Relaxed structures from a DFT study of the aqueous cleavage of the Si-H bond of SiH(SiH3)2-H (a cluster model of silicon) by water (helped by H3PO4); 3 further explicit waters

They can include metastable forms and fragments. Learned potentials proposed many of the starting structures.

The reactants' complex (19 H, 8 O, 1 P and 3 Si atoms, singlet), relaxed in B3LYP-D4 in a continuum of water:
31
pbc="F F F"
Si -0.925 -2.431 1.839
Si -2.51 -1.189 0.629
Si -2.508 -1.775 -1.645
H -3.861 -1.487 1.184
O 2.154 0.027 1.733
O 0.589 0.072 -0.375
P 0.233 1.571 -0.713
O 1.529 2.223 -1.331
O -0.786 1.493 -1.891
O -0.321 2.327 0.441
O 0.211 1.416 2.965
O 3.562 1.902 0.267
O -0.054 0.278 -4.054
H -0.614 -1.774 3.137
H 0.339 -2.591 1.077
H -1.467 -3.787 2.124
H -2.273 0.265 0.797
H -3.296 -0.806 -2.451
H -1.128 -1.834 -2.191
H -3.124 -3.12 -1.806
H 1.505 0.457 2.353
H -0.069 1.767 2.083
H 1.206 -0.045 0.415
H 2.348 2.163 -0.73
H -0.477 1.017 -2.735
H -0.52 0.85 3.255
H 3.19 1.237 0.893
H 2.435 -0.804 2.146
H 3.764 2.681 0.808
H 0.046 -0.671 -3.868
H 0.823 0.567 -4.355

The products' complex (19 H, 8 O, 1 P and 3 Si atoms, singlet), relaxed in B3LYP-D4 in a continuum of water:
31
pbc="F F F"
Si -0.466 1.567 -2.584
Si 1.081 -0.056 -1.889
Si 2.983 0.87 -0.842
H -4.287 2.165 -1.364
O 0.292 -1.14 -0.882
O -2.194 -1.18 -0.181
P -2.638 -0.353 1.086
O -2.088 1.11 0.921
O -4.108 -0.375 1.234
O -1.936 -0.993 2.346
O 1.75 -2.738 0.729
O 0.69 -0.957 2.507
O 0.463 1.398 1.141
H -1.733 0.935 -3.037
H -0.775 2.548 -1.514
H 0.133 2.299 -3.733
H 1.535 -0.793 -3.105
H 2.829 2.324 -0.587
H 3.261 0.174 0.442
H 4.172 0.692 -1.722
H -0.928 -0.996 2.384
H 0.835 -1.767 -0.339
H 1.135 -1.653 1.965
H -1.078 1.248 1
H -4.397 1.475 -1.665
H 1.499 -3.674 0.787
H 2.71 -2.732 0.583
H -1.214 -1.151 -0.433
H 1.036 -1.043 3.408
H 0.737 2.177 1.648
H 0.7 0.619 1.698
